Relaxed point defects in ZrC (Fm-3m)

Each is one defect in a periodic cell, named by the atoms that it adds and removes. Nearby atoms may have rearranged, and its site needn't be the most stable one. Unless it was free, the lattice is the bulk crystal's, which may come from another functional.

Mg in place of one Zr atom (C27MgZr26), relaxed in r2SCAN:
54
Lattice="7.0672 0 -7.0672 -7.0672 -7.0672 0 0 7.0672 -7.0672" pbc="T T T"
Zr -2.338 0.003 -11.791
Zr 0.005 2.345 -11.791
C 2.357 2.354 -11.781
C 4.72 4.718 -11.781
C 0.005 0.003 -11.721
Zr -2.35 -2.352 -9.42
C 0.004 -2.354 -9.422
Zr 2.359 -2.352 -9.42
Zr -4.72 0.003 -9.408
C -2.352 0.002 -9.422
Zr 0.005 0.003 -9.431
C 2.361 0.003 -9.422
Zr -2.35 2.357 -9.42
C 0.005 2.359 -9.422
Zr 2.359 2.357 -9.42
C 4.72 2.354 -9.417
Zr 0.005 4.728 -9.408
C 2.356 4.718 -9.417
Zr -2.338 -4.722 -7.066
C 0.005 -4.653 -7.066
C -2.352 -2.354 -7.066
Zr 0.005 -2.363 -7.066
C 2.361 -2.354 -7.066
Zr -4.72 -2.34 -7.066
Mg -7.063 0.003 -7.066
C -4.651 0.003 -7.065
Zr -2.36 0.003 -7.066
C 0.005 0.003 -7.065
Zr 2.369 0.003 -7.066
C 4.66 0.003 -7.066
Zr -4.72 2.345 -7.066
C -2.352 2.359 -7.066
Zr 0.005 2.368 -7.066
C 2.361 2.359 -7.066
Zr -2.338 4.728 -7.066
C 0.005 4.658 -7.066
Zr -4.708 -4.71 -4.711
C -2.347 -4.713 -4.714
Zr -2.35 -2.352 -4.711
C 0.004 -2.354 -4.709
Zr 2.359 -2.352 -4.711
Zr -7.063 -2.34 -4.723
C -4.711 -2.349 -4.714
Zr -4.72 0.003 -4.723
C -2.352 0.003 -4.709
Zr 0.005 0.003 -4.701
C 2.361 0.003 -4.709
Zr -2.35 2.357 -4.711
C 0.005 2.359 -4.709
C -4.711 -4.713 -2.35
C -2.347 -2.349 -2.35
C 0.005 0.003 -2.41
Zr -7.063 -4.723 -2.341
Zr -2.338 0.003 -2.34

Mg in place of one C atom (C26MgZr27), relaxed in r2SCAN:
54
Lattice="7.0672 0 -7.0672 -7.0672 -7.0672 0 0 7.0672 -7.0672" pbc="T T T"
Zr 0.002 0.002 -14.132
Zr 4.709 4.709 -14.132
C -0.001 -0.001 -11.779
Mg 2.356 2.356 -11.779
C 4.712 4.712 -11.779
Zr 7.062 4.717 -11.779
Zr 4.717 7.062 -11.779
C -0.002 -2.354 -9.421
Zr 2.356 -2.35 -9.418
C -2.354 -0.002 -9.421
Zr 0.002 0.002 -9.425
C 2.356 -0.001 -9.422
Zr 4.709 0.002 -9.425
Zr -2.35 2.356 -9.418
C -0.001 2.356 -9.422
C 4.712 2.356 -9.422
Zr 7.062 2.356 -9.418
Zr 0.002 4.709 -9.425
C 2.356 4.712 -9.422
Zr 4.709 4.709 -9.425
Zr 2.356 7.062 -9.418
Zr 2.356 2.356 -9.193
C -0.001 -4.711 -7.068
C -2.354 -2.354 -7.069
Zr 0.002 -2.358 -7.065
C 2.356 -2.355 -7.068
C -4.711 -0.001 -7.068
Zr -2.358 0.002 -7.065
C -0.002 -0.002 -7.069
Zr 2.356 -0.005 -7.073
C 4.713 -0.002 -7.069
C -2.355 2.356 -7.068
Zr -0.005 2.356 -7.073
C 2.356 2.356 -7.051
Zr 4.717 2.356 -7.073
C -0.002 4.713 -7.069
Zr 2.356 4.717 -7.073
C -2.372 -4.711 -4.711
Zr -0.23 -4.711 -4.711
C -4.711 -2.372 -4.711
Zr -2.35 -2.35 -4.711
C -0.001 -2.355 -4.711
Zr 2.356 -2.126 -4.711
Zr -4.711 -0.23 -4.711
C -2.355 -0.001 -4.711
Zr -0.005 -0.005 -4.711
C 2.356 0.016 -4.711
Zr -2.126 2.356 -4.711
C 0.016 2.356 -4.711
Zr 2.356 2.356 -4.711
C -4.711 -4.711 -2.372
C -2.354 -2.354 -2.354
C -0.002 -0.002 -2.354
Zr -4.711 -4.711 -0.23

Ru in place of one Zr atom (C27RuZr26, net moment 1.2 μB), relaxed in r2SCAN:
54
Lattice="7.0672 0 -7.0672 -7.0672 -7.0672 0 0 7.0672 -7.0672" pbc="T T T"
Zr -2.335 0.003 -11.793
C 0.005 0.003 -11.802
Zr 0.005 2.342 -11.793
C 2.351 2.349 -11.787
Zr 2.36 4.715 -11.778
C 4.726 4.724 -11.787
Zr -2.351 -2.352 -9.421
C 0.005 -2.354 -9.422
Zr 2.36 -2.352 -9.421
Zr -4.723 0.003 -9.405
C -2.352 0.003 -9.422
Zr 0.005 0.003 -9.438
C 2.361 0.003 -9.422
C 4.726 2.349 -9.412
Zr -2.351 2.358 -9.421
C 0.005 2.359 -9.422
Zr 2.36 2.358 -9.421
Zr 0.005 4.73 -9.405
C 2.351 4.724 -9.412
Zr -2.335 -4.725 -7.066
C 0.005 -4.733 -7.066
C -2.352 -2.354 -7.066
Zr 0.005 -2.37 -7.066
C 2.361 -2.354 -7.066
Zr -4.723 -2.337 -7.066
Ru -7.063 0.003 -7.065
C -4.731 0.003 -7.065
Zr -2.368 0.003 -7.066
C 0.005 0.003 -7.066
Zr 2.377 0.003 -7.066
C 4.741 0.003 -7.066
Zr -4.723 2.342 -7.066
C -2.352 2.359 -7.066
Zr 0.005 2.375 -7.066
C 2.361 2.359 -7.066
Zr -2.335 4.73 -7.066
C 0.005 4.738 -7.066
Zr -4.708 -4.71 -4.711
C -2.341 -4.719 -4.72
Zr -2.351 -2.352 -4.711
C 0.005 -2.354 -4.709
Zr -7.063 -2.337 -4.726
C -4.717 -2.343 -4.72
Zr -4.723 0.003 -4.726
C -2.352 0.003 -4.709
Zr 0.005 0.003 -4.693
C 2.361 0.003 -4.709
Zr -2.35 2.358 -4.711
C 0.005 2.359 -4.709
Zr -7.063 -4.725 -2.338
C -4.717 -4.719 -2.344
C -2.341 -2.343 -2.344
Zr -2.335 0.003 -2.338
C 0.005 0.003 -2.33

Ru in place of one C atom (C26RuZr27), relaxed in r2SCAN:
54
Lattice="7.0672 0 -7.0672 -7.0672 -7.0672 0 0 7.0672 -7.0672" pbc="T T T"
C -0.021 -0.021 -11.779
Ru 2.356 2.356 -11.779
C 4.732 4.732 -11.779
Zr 7.062 4.716 -11.779
Zr 4.716 7.062 -11.779
Zr -2.352 -2.352 -9.419
C 0.001 -2.357 -9.424
Zr 2.356 -2.351 -9.418
C -2.357 0.001 -9.424
Zr -0.004 -0.004 -9.419
C 2.356 -0.021 -9.402
Zr -2.351 2.356 -9.418
C -0.021 2.356 -9.402
C 4.732 2.356 -9.402
Zr 7.062 2.356 -9.418
C 2.356 4.732 -9.402
Zr 2.356 7.062 -9.418
Zr 2.356 2.356 -9.282
C -0.021 -4.711 -7.088
C -2.357 -2.357 -7.066
Zr -0.004 -2.352 -7.071
C 2.356 -2.335 -7.088
C -4.711 -0.021 -7.088
Zr -2.352 -0.004 -7.071
C 0.001 0.001 -7.066
Zr 2.356 -0.005 -7.072
C 4.71 0.001 -7.066
C -2.335 2.356 -7.088
Zr -0.005 2.356 -7.072
C 2.356 2.356 -7.051
Zr 4.716 2.356 -7.072
C 0.001 4.71 -7.066
Zr 2.356 4.716 -7.072
C -2.372 -4.711 -4.711
Zr -0.141 -4.711 -4.711
C -4.711 -2.372 -4.711
Zr -2.351 -2.351 -4.711
C -0.021 -2.335 -4.711
Zr 2.356 -2.215 -4.711
Zr -4.711 -0.141 -4.711
C -2.335 -0.021 -4.711
Zr -0.005 -0.005 -4.711
C 2.356 0.016 -4.711
Zr -2.215 2.356 -4.711
C 0.016 2.356 -4.711
Zr 2.356 2.356 -4.711
C -4.711 -4.711 -2.372
C -2.357 -2.357 -2.357
Zr -0.004 -2.352 -2.352
Zr -2.352 -0.004 -2.352
C 0.001 0.001 -2.357
Zr -4.711 -4.711 -0.141
Zr -2.352 -2.352 -0.004
Zr -0.004 -0.004 -0.004

Ni in place of one Zr atom (C27NiZr26), relaxed in r2SCAN:
54
Lattice="7.0672 0 -7.0672 -7.0672 -7.0672 0 0 7.0672 -7.0672" pbc="T T T"
Zr -2.334 0.003 -11.794
C 0.004 0.003 -11.803
Zr 0.005 2.341 -11.794
C 2.353 2.351 -11.784
C 4.724 4.722 -11.785
Zr -2.349 -2.351 -9.42
C 0.004 -2.351 -9.42
Zr 2.359 -2.351 -9.42
Zr -4.724 0.003 -9.404
C -2.349 0.003 -9.42
Zr 0.005 0.003 -9.436
C 2.359 0.002 -9.42
Zr -2.349 2.357 -9.42
C 0.004 2.357 -9.42
Zr 2.359 2.357 -9.419
C 4.724 2.35 -9.413
Zr 0.005 4.731 -9.404
C 2.353 4.722 -9.414
Zr -2.334 -4.726 -7.065
C 0.005 -4.735 -7.066
C -2.349 -2.351 -7.066
Zr 0.005 -2.368 -7.066
C 2.359 -2.352 -7.066
Zr -4.724 -2.336 -7.065
Ni -7.062 0.003 -7.065
C -4.733 0.003 -7.066
Zr -2.366 0.003 -7.065
C 0.005 0.003 -7.066
Zr 2.374 0.002 -7.066
C 4.742 0.003 -7.066
Zr -4.724 2.341 -7.065
C -2.349 2.357 -7.066
Zr 0.005 2.372 -7.066
C 2.359 2.357 -7.066
Zr -2.334 4.731 -7.066
C 0.005 4.74 -7.066
Zr -4.709 -4.711 -4.712
C -2.344 -4.717 -4.718
Zr -2.349 -2.351 -4.711
C 0.004 -2.351 -4.711
Zr 2.359 -2.351 -4.711
Zr -7.063 -2.336 -4.727
C -4.715 -2.346 -4.718
Zr -4.724 0.003 -4.727
C -2.349 0.002 -4.711
Zr 0.005 0.002 -4.695
C 2.359 0.002 -4.711
Zr -2.349 2.357 -4.711
C 0.004 2.357 -4.711
Zr -7.062 -4.726 -2.337
C -4.715 -4.717 -2.347
C -2.343 -2.345 -2.346
Zr -2.334 0.003 -2.337
C 0.005 0.002 -2.328

Ni in place of one C atom (C26NiZr27), relaxed in r2SCAN:
54
Lattice="7.0672 0 -7.0672 -7.0672 -7.0672 0 0 7.0672 -7.0672" pbc="T T T"
C -0.008 -0.008 -11.779
Ni 2.356 2.356 -11.779
C 4.719 4.719 -11.779
Zr 7.064 4.714 -11.779
Zr 4.714 7.064 -11.779
C 0.001 -2.356 -9.424
Zr 2.356 -2.353 -9.42
C -2.356 0.001 -9.424
Zr 0 0 -9.423
C 2.356 -0.008 -9.415
Zr -2.353 2.356 -9.42
C -0.008 2.356 -9.415
C 4.719 2.356 -9.415
Zr 7.064 2.356 -9.42
C 2.356 4.719 -9.415
Zr 4.711 4.711 -9.423
Zr 2.356 7.064 -9.42
Zr 2.356 2.356 -9.295
C -0.008 -4.711 -7.075
C -2.356 -2.356 -7.067
Zr 0 -2.356 -7.067
C 2.356 -2.348 -7.075
C -4.711 -0.008 -7.075
Zr -2.356 0 -7.067
C 0.001 0.001 -7.067
Zr 2.356 -0.003 -7.07
C 4.711 0.001 -7.067
C -2.348 2.356 -7.075
Zr -0.003 2.356 -7.07
C 2.356 2.356 -7.072
Zr 4.714 2.356 -7.07
C 0.001 4.711 -7.067
Zr 2.356 4.714 -7.07
C -2.351 -4.711 -4.711
Zr -0.128 -4.711 -4.711
C -4.711 -2.351 -4.711
Zr -2.353 -2.353 -4.711
C -0.008 -2.348 -4.711
Zr 2.356 -2.228 -4.711
Zr -4.711 -0.128 -4.711
C -2.348 -0.008 -4.711
Zr -0.003 -0.003 -4.711
C 2.356 -0.005 -4.711
Zr -2.228 2.356 -4.711
C -0.005 2.356 -4.711
Zr 2.356 2.356 -4.711
C -4.711 -4.711 -2.351
C -2.356 -2.356 -2.356
Zr 0 -2.356 -2.356
Zr -2.356 0 -2.356
C 0.001 0.001 -2.356
Zr -4.711 -4.711 -0.128
Zr -2.356 -2.356 0
Zr 0 0 0

Y in place of one Zr atom (C27YZr26), relaxed in r2SCAN:
54
Lattice="7.0672 0 -7.0672 -7.0672 -7.0672 0 0 7.0672 -7.0672" pbc="T T T"
Zr -2.357 0.003 -11.771
Zr 0.005 2.365 -11.771
C 2.362 2.36 -11.775
Zr 2.361 4.714 -11.777
C 4.714 4.712 -11.775
C 0.004 0.002 -11.708
Zr -2.351 -2.353 -9.421
C 0.005 -2.354 -9.422
Zr -4.7 0.003 -9.427
C -2.352 0.003 -9.422
Zr 0.005 0.003 -9.417
C 2.361 0.003 -9.422
Zr -2.351 2.359 -9.421
C 0.005 2.359 -9.422
Zr 2.361 2.359 -9.421
C 4.714 2.36 -9.423
Zr 0.005 4.708 -9.427
C 2.362 4.712 -9.423
Zr -2.357 -4.703 -7.066
C 0.004 -4.64 -7.066
Zr -4.7 -2.359 -7.066
C -2.352 -2.354 -7.066
C 2.361 -2.354 -7.066
Zr 0.005 -2.349 -7.065
Y -7.063 0.003 -7.066
C -4.639 0.002 -7.066
Zr -2.347 0.003 -7.065
C 0.004 0.002 -7.066
Zr 2.357 0.003 -7.065
C 4.647 0.002 -7.066
Zr -4.701 2.364 -7.066
C -2.352 2.359 -7.066
Zr 0.005 2.355 -7.065
C 2.361 2.359 -7.066
C 0.004 4.645 -7.066
Zr -2.357 4.708 -7.066
Zr -4.707 -4.709 -4.71
C -2.353 -4.707 -4.708
Zr -7.063 -2.359 -4.704
C -4.705 -2.355 -4.708
Zr -2.351 -2.353 -4.71
C 0.005 -2.354 -4.709
Zr -4.701 0.003 -4.704
C -2.352 0.003 -4.709
Zr 0.005 0.003 -4.713
C 2.361 0.003 -4.709
Zr -2.351 2.359 -4.71
C 0.005 2.359 -4.709
Zr -7.063 -4.703 -2.36
C -4.705 -4.707 -2.356
Zr -4.707 -2.353 -2.354
C -2.353 -2.355 -2.356
Zr -2.357 0.003 -2.36
C 0.004 0.002 -2.423

Y in place of one C atom (C26YZr27), relaxed in r2SCAN:
54
Lattice="7.0672 0 -7.0672 -7.0672 -7.0672 0 0 7.0672 -7.0672" pbc="T T T"
C -0.019 -0.021 -11.787
C 4.644 4.642 -11.786
Y 2.835 2.831 -11.303
C 4.644 2.35 -9.493
C 2.352 4.642 -9.493
C -0.014 -2.367 -9.435
C -2.365 -0.016 -9.435
Zr -0.023 -0.025 -9.437
C 2.342 -0.013 -9.419
C -0.011 2.34 -9.418
Zr 0.003 4.691 -9.444
Zr 4.699 4.697 -9.438
Zr 2.259 2.257 -9.004
Zr -2.343 -4.72 -7.06
C -0.019 -4.719 -7.089
C -2.365 -2.367 -7.084
Zr -0.023 -2.368 -7.093
C 2.342 -2.35 -7.081
Zr -4.718 -2.345 -7.06
C -4.717 -0.021 -7.089
Zr -2.366 -0.025 -7.093
C -0.015 -0.017 -7.085
Zr 2.346 -0.02 -7.088
C 4.709 -0.01 -7.078
C -2.348 2.34 -7.081
Zr -0.018 2.344 -7.088
Zr -2.374 4.691 -7.067
C -0.008 4.707 -7.078
C 2.353 2.351 -6.958
Zr 2.259 -1.937 -4.811
Zr -1.934 2.257 -4.811
Zr -2.343 -7.059 -4.721
Zr -4.687 -4.689 -4.69
C -2.324 -4.721 -4.722
Zr -0.14 -4.736 -4.737
Zr -2.356 -2.358 -4.712
Zr -7.057 -2.344 -4.721
C -4.719 -2.326 -4.722
C -0.011 -2.35 -4.729
Zr -4.735 -0.143 -4.737
C -2.348 -0.013 -4.728
Zr -0.018 -0.02 -4.724
C 2.353 0.11 -4.717
C 0.113 2.352 -4.717
Zr -2.356 -4.711 -2.359
Zr -4.709 -2.358 -2.359
C -2.363 -2.365 -2.366
Zr -2.374 0.001 -2.377
C -0.008 -0.01 -2.361
Zr -4.718 -7.059 -2.346
Zr -7.057 -4.72 -2.345
C -4.719 -4.721 -2.327
Zr -4.734 -4.736 -0.144
Zr -0.019 -0.021 -0.022

Re in place of one Zr atom (C27ReZr26), relaxed in r2SCAN:
54
Lattice="7.0672 0 -7.0672 -7.0672 -7.0672 0 0 7.0672 -7.0672" pbc="T T T"
C 0 0 -11.869
C 2.347 2.347 -11.787
C 4.72 4.72 -11.787
C 0 -2.357 -9.425
C -2.357 0 -9.425
Zr 0 0 -9.433
C 2.357 0 -9.425
C 4.72 2.347 -9.414
C 0 2.357 -9.425
Zr 2.356 2.356 -9.423
C 2.347 4.72 -9.414
Zr 4.711 4.711 -9.423
C 0 -4.801 -7.067
C -2.357 -2.357 -7.067
Zr 0 -2.366 -7.067
C 2.357 -2.357 -7.067
C -4.801 0 -7.067
Zr -2.366 0 -7.067
C 0 0 -7.067
Zr 2.366 0 -7.067
C 4.801 0 -7.067
Zr 4.722 2.345 -7.067
C -2.357 2.357 -7.067
Zr 0 2.366 -7.067
C 2.357 2.357 -7.067
Zr 2.345 4.722 -7.067
C 0 4.801 -7.067
C -2.347 -4.72 -4.72
Zr 0 -4.722 -4.722
Zr -2.356 -2.356 -4.711
C 0 -2.357 -4.71
Zr 2.356 -2.356 -4.711
C -4.72 -2.347 -4.72
Zr -4.722 0 -4.722
C -2.357 0 -4.71
Zr 0 0 -4.701
C 2.357 0 -4.71
Zr 4.722 0 -4.722
Zr -2.356 2.356 -4.711
C 0 2.357 -4.71
Zr 2.356 2.356 -4.711
Zr 0 4.722 -4.722
Zr -2.356 -4.711 -2.356
Zr -4.711 -2.356 -2.356
C -4.72 -4.72 -2.347
C -2.347 -2.347 -2.347
Zr 0 -2.345 -2.345
Zr -2.345 0 -2.345
C 0 0 -2.266
Zr 2.345 0 -2.345
Zr 0 2.345 -2.345
Zr -4.722 -4.722 0
Zr -2.345 -2.345 0
Re 0 0 0

Re in place of one C atom (C26ReZr27), relaxed in r2SCAN:
54
Lattice="7.0672 0 -7.0672 -7.0672 -7.0672 0 0 7.0672 -7.0672" pbc="T T T"
C -0.006 -0.008 -11.779
C 4.631 4.628 -11.799
Re 2.877 2.861 -11.287
C 4.635 2.335 -9.504
C 2.335 4.638 -9.499
Zr 4.661 4.66 -9.475
C -0.018 -2.372 -9.44
C -2.37 -0.02 -9.44
Zr -0.041 -0.043 -9.434
C 2.341 -0.044 -9.398
C -0.044 2.34 -9.397
Zr 2.217 2.223 -9.1
Zr -2.349 -4.72 -7.058
C -0.005 -4.711 -7.076
C -2.37 -2.372 -7.088
Zr -0.041 -2.365 -7.112
Zr -4.718 -2.35 -7.058
C 2.34 -2.329 -7.113
C -4.709 -0.007 -7.075
Zr -2.363 -0.044 -7.112
C -0.016 -0.018 -7.086
Zr 2.347 -0.012 -7.081
C 4.712 -0.004 -7.071
C -2.326 2.338 -7.116
Zr -0.011 2.345 -7.083
C -0.002 4.711 -7.071
C 2.356 2.352 -6.964
Zr -2.019 2.211 -4.851
Zr 2.212 -2.027 -4.844
Zr -2.349 -7.057 -4.72
Zr -4.675 -4.678 -4.679
C -2.323 -4.72 -4.721
Zr -0.021 -4.697 -4.698
Zr -7.055 -2.351 -4.72
Zr -2.358 -2.36 -4.719
C -4.718 -2.326 -4.72
C -0.047 -2.329 -4.728
Zr -4.695 -0.025 -4.699
C -2.325 -0.05 -4.729
Zr -0.013 -0.015 -4.724
C 2.356 0.108 -4.716
C 0.113 2.354 -4.715
Zr -7.055 -4.72 -2.351
Zr -2.357 -4.718 -2.36
Zr -4.716 -2.358 -2.359
C -2.364 -2.364 -2.364
Zr -0.016 -2.361 -2.361
Zr -2.362 -0.016 -2.363
C -0.002 -0.003 -2.357
Zr -4.718 -7.057 -2.35
C -4.718 -4.719 -2.328
Zr -4.696 -4.698 -0.028
Zr -2.363 -2.364 -0.014
Zr 0 -0.001 -0.002

P in place of one Zr atom (C27PZr26), relaxed in r2SCAN:
54
Lattice="7.0672 0 -7.0672 -7.0672 -7.0672 0 0 7.0672 -7.0672" pbc="T T T"
P 0.496 0.494 -13.642
C 0.057 0.055 -11.977
Zr 2.36 4.714 -11.778
C 4.733 4.731 -11.796
Zr 0.004 2.43 -11.706
C 2.393 2.391 -11.745
Zr -2.351 -2.353 -9.421
C -0.003 -2.363 -9.431
C -2.361 -0.005 -9.431
Zr -0.008 -0.01 -9.427
C 2.334 -0.007 -9.44
C -0.005 2.332 -9.44
C 4.733 2.339 -9.404
Zr 2.36 2.358 -9.421
C 2.341 4.731 -9.404
C -2.361 -2.363 -7.073
Zr -0.008 -2.359 -7.078
C 2.334 -2.372 -7.075
Zr -2.358 -0.01 -7.078
C -0.037 -0.039 -7.107
Zr 2.337 -0.006 -7.075
C 4.579 0 -7.068
C -2.37 2.332 -7.075
Zr -0.005 2.334 -7.075
Zr 4.681 2.302 -7.068
Zr -4.635 2.43 -7.066
C 2.355 2.352 -7.073
C 0.002 4.577 -7.069
Zr 2.305 4.679 -7.068
C 0.057 -4.908 -7.013
C -4.906 0.055 -7.013
Zr 4.681 0 -4.766
Zr 0.002 4.679 -4.766
C -2.357 -4.715 -4.716
C -4.713 -2.359 -4.716
Zr -2.361 -2.363 -4.725
C -0.005 -2.372 -4.737
C -2.37 -0.007 -4.737
Zr -0.005 -0.007 -4.734
C 2.354 -0.005 -4.716
Zr -2.351 2.358 -4.711
C -0.003 2.352 -4.716
Zr 2.355 2.353 -4.715
Zr -4.635 0.002 -4.638
C 0.002 0 -2.491
C -4.713 -4.715 -2.359
Zr -2.361 -4.724 -2.364
Zr -4.722 -2.363 -2.364
Zr 2.304 0 -2.39
Zr 0.002 2.302 -2.39
C -2.338 -2.34 -2.341
Zr -0.007 -2.318 -2.318
Zr -2.316 -0.009 -2.318
Zr -2.316 -2.317 -0.01

P in place of one C atom (C26PZr27), relaxed in r2SCAN:
54
Lattice="7.0672 0 -7.0672 -7.0672 -7.0672 0 0 7.0672 -7.0672" pbc="T T T"
Zr 0 -2.348 -11.777
Zr -2.346 -0.002 -11.777
C -0.007 -0.009 -11.777
P 2.36 2.358 -11.777
C 4.729 4.726 -11.777
Zr 0 -4.709 -9.417
C 0.003 -2.352 -9.42
Zr -2.347 -2.349 -9.417
Zr 2.36 -2.348 -9.417
Zr -4.707 -0.002 -9.417
C -2.349 0.001 -9.42
Zr 0 -0.002 -9.417
C 2.36 -0.009 -9.409
Zr -2.346 2.358 -9.417
C -0.007 2.358 -9.409
C 4.728 2.358 -9.409
C 2.36 4.726 -9.409
Zr 2.36 2.358 -9.302
Zr -2.346 -4.709 -7.07
C -0.007 -4.709 -7.077
C -2.349 -2.351 -7.067
Zr -4.707 -2.348 -7.07
Zr 0 -2.349 -7.07
C 2.36 -2.341 -7.078
C -4.707 -0.009 -7.078
Zr -2.347 -0.002 -7.07
C 0.003 0.001 -7.067
Zr 2.36 -0.002 -7.07
C 4.718 0.001 -7.067
C -2.339 2.358 -7.078
Zr 0 2.358 -7.07
C 0.003 4.716 -7.067
C 2.36 2.358 -7.044
Zr -4.707 -4.709 -4.71
C -2.372 -4.709 -4.71
Zr -0.115 -4.709 -4.71
C -4.707 -2.374 -4.71
Zr -2.346 -2.348 -4.71
C -0.007 -2.341 -4.71
Zr 2.36 -2.234 -4.71
Zr -4.707 -0.117 -4.71
C -2.339 -0.01 -4.71
Zr 0 -0.002 -4.71
C 2.36 0.024 -4.71
Zr -2.232 2.358 -4.71
C 0.026 2.358 -4.71
C -4.707 -4.709 -2.375
C -2.349 -2.351 -2.352
C 0.003 0.001 -2.353
Zr 0 -2.349 -2.35
Zr -2.347 -0.002 -2.35
Zr -4.707 -4.709 -0.118
Zr -2.347 -2.349 -0.003
Zr 0 -0.002 -0.002

Ta in place of one Zr atom (C27TaZr26), relaxed in r2SCAN:
54
Lattice="7.0672 0 -7.0672 -7.0672 -7.0672 0 0 7.0672 -7.0672" pbc="T T T"
C 0 0 -11.845
C 2.353 2.353 -11.782
C 4.714 4.714 -11.782
C 0 -2.356 -9.423
C -2.356 0 -9.423
Zr 0 0 -9.426
C 2.356 0 -9.423
C 0 2.356 -9.423
Zr 2.356 2.356 -9.423
C 4.714 2.353 -9.42
C 2.353 4.714 -9.42
Zr 4.712 4.712 -9.423
C 0 -4.778 -7.067
C -2.356 -2.356 -7.067
Zr 0 -2.359 -7.067
C 2.356 -2.356 -7.067
C -4.778 0 -7.067
Zr -2.359 0 -7.067
C 0 0 -7.067
Zr 2.359 0 -7.067
C 4.778 0 -7.067
C -2.356 2.356 -7.067
Zr 0 2.359 -7.067
C 2.356 2.356 -7.067
Zr 4.717 2.351 -7.067
Zr 2.351 4.717 -7.067
C 0 4.778 -7.067
C -2.353 -4.714 -4.714
Zr 0 -4.717 -4.717
C -4.714 -2.353 -4.714
Zr -2.356 -2.356 -4.712
C 0 -2.356 -4.711
Zr 2.356 -2.356 -4.712
Zr -4.717 0 -4.717
C -2.356 0 -4.711
Zr 0 0 -4.709
C 2.356 0 -4.711
Zr 4.717 0 -4.717
Zr -2.356 2.356 -4.712
C 0 2.356 -4.711
Zr 2.356 2.356 -4.712
Zr 0 4.717 -4.717
C -4.714 -4.714 -2.353
Zr -2.356 -4.712 -2.356
Zr -4.712 -2.356 -2.356
C -2.353 -2.353 -2.353
Zr 0 -2.351 -2.351
Zr -2.351 0 -2.351
Zr 2.351 0 -2.351
Zr 0 2.351 -2.351
C 0 0 -2.289
Zr -4.717 -4.717 0
Zr -2.351 -2.351 0
Ta 0 0 0

Ta in place of one C atom (C26TaZr27), relaxed in r2SCAN:
54
Lattice="7.0672 0 -7.0672 -7.0672 -7.0672 0 0 7.0672 -7.0672" pbc="T T T"
C -0.004 -0.006 -11.783
C 4.618 4.617 -11.774
Ta 3.014 3.013 -11.124
C 4.619 2.361 -9.519
C 2.363 4.616 -9.52
C -0.021 -2.371 -9.44
Zr -2.333 -2.335 -9.403
C -2.369 -0.023 -9.44
Zr -0.029 -0.031 -9.438
C 2.335 -0.049 -9.409
C -0.046 2.333 -9.409
Zr 2.217 2.215 -9.055
C -0.004 -4.715 -7.075
C -2.369 -2.371 -7.091
Zr -0.029 -2.369 -7.099
C 2.335 -2.341 -7.117
C -4.713 -0.007 -7.075
Zr -2.368 -0.031 -7.099
C -0.017 -0.019 -7.088
Zr 2.34 -0.027 -7.095
C 4.709 -0.012 -7.08
C -2.339 2.333 -7.116
Zr -0.024 2.338 -7.095
Zr 4.717 2.342 -7.062
C -0.009 4.707 -7.08
Zr 2.344 4.715 -7.062
C 2.351 2.349 -6.968
Zr 2.216 -1.986 -4.853
Zr -1.985 2.215 -4.853
Zr -4.691 -4.694 -4.695
C -2.324 -4.726 -4.727
Zr -0.063 -4.711 -4.712
Zr -2.364 -2.366 -4.718
C -4.724 -2.326 -4.727
C -0.047 -2.341 -4.735
Zr -4.709 -0.065 -4.712
C -2.339 -0.048 -4.735
Zr -0.024 -0.027 -4.73
Zr 4.717 0.006 -4.727
C 2.351 0.1 -4.719
C 0.102 2.349 -4.719
Zr 0.008 4.715 -4.726
Zr -2.364 -4.717 -2.367
Zr -4.715 -2.366 -2.367
C -2.359 -2.361 -2.362
Zr -0.011 -2.375 -2.375
Zr -2.372 -0.013 -2.375
C -0.009 -0.012 -2.361
Zr 2.344 0.006 -2.353
Zr 0.008 2.342 -2.353
C -4.724 -4.726 -2.327
Zr -4.709 -4.711 -0.067
Zr -2.373 -2.375 -0.014
Zr -0.009 -0.011 -0.012

Hf in place of one Zr atom (C27HfZr26), relaxed in r2SCAN:
54
Lattice="7.0672 0 -7.0672 -7.0672 -7.0672 0 0 7.0672 -7.0672" pbc="T T T"
Zr -2.349 0.002 -11.779
C 0.004 0.002 -11.792
Zr 0.004 2.356 -11.779
C 2.36 2.358 -11.777
Zr 2.36 4.714 -11.777
C 4.717 4.715 -11.777
Zr -2.351 -2.353 -9.421
C 0.005 -2.353 -9.421
Zr -4.709 0.002 -9.419
C -2.351 0.003 -9.421
Zr 0.005 0.003 -9.423
C 2.36 0.003 -9.421
Zr -2.351 2.358 -9.421
C 0.005 2.358 -9.421
Zr 2.36 2.358 -9.421
C 4.717 2.358 -9.421
Zr 0.004 4.716 -9.419
C 2.36 4.715 -9.421
Zr -2.349 -4.711 -7.066
C 0.004 -4.724 -7.066
Zr -4.709 -2.351 -7.066
C -2.351 -2.353 -7.065
Zr 0.005 -2.355 -7.065
C 2.36 -2.353 -7.065
Hf -7.063 0.003 -7.066
C -4.722 0.002 -7.066
Zr -2.353 0.003 -7.065
C 0.004 0.002 -7.066
Zr 2.362 0.003 -7.065
C 4.731 0.002 -7.066
Zr -4.709 2.356 -7.066
C -2.351 2.358 -7.065
Zr 0.005 2.36 -7.065
C 2.36 2.358 -7.065
Zr -2.349 4.716 -7.066
C 0.004 4.729 -7.066
Zr -4.707 -4.709 -4.71
C -2.35 -4.709 -4.71
Zr -7.063 -2.351 -4.712
C -4.707 -2.352 -4.71
Zr -2.351 -2.353 -4.71
C 0.005 -2.353 -4.71
Zr -4.709 0.002 -4.712
C -2.351 0.003 -4.71
Zr 0.005 0.003 -4.708
C 2.36 0.003 -4.71
Zr -2.351 2.358 -4.71
C 0.005 2.358 -4.71
Zr -7.063 -4.711 -2.352
C -4.707 -4.709 -2.353
Zr -4.707 -2.353 -2.354
C -2.35 -2.352 -2.353
Zr -2.349 0.002 -2.352
C 0.004 0.002 -2.339
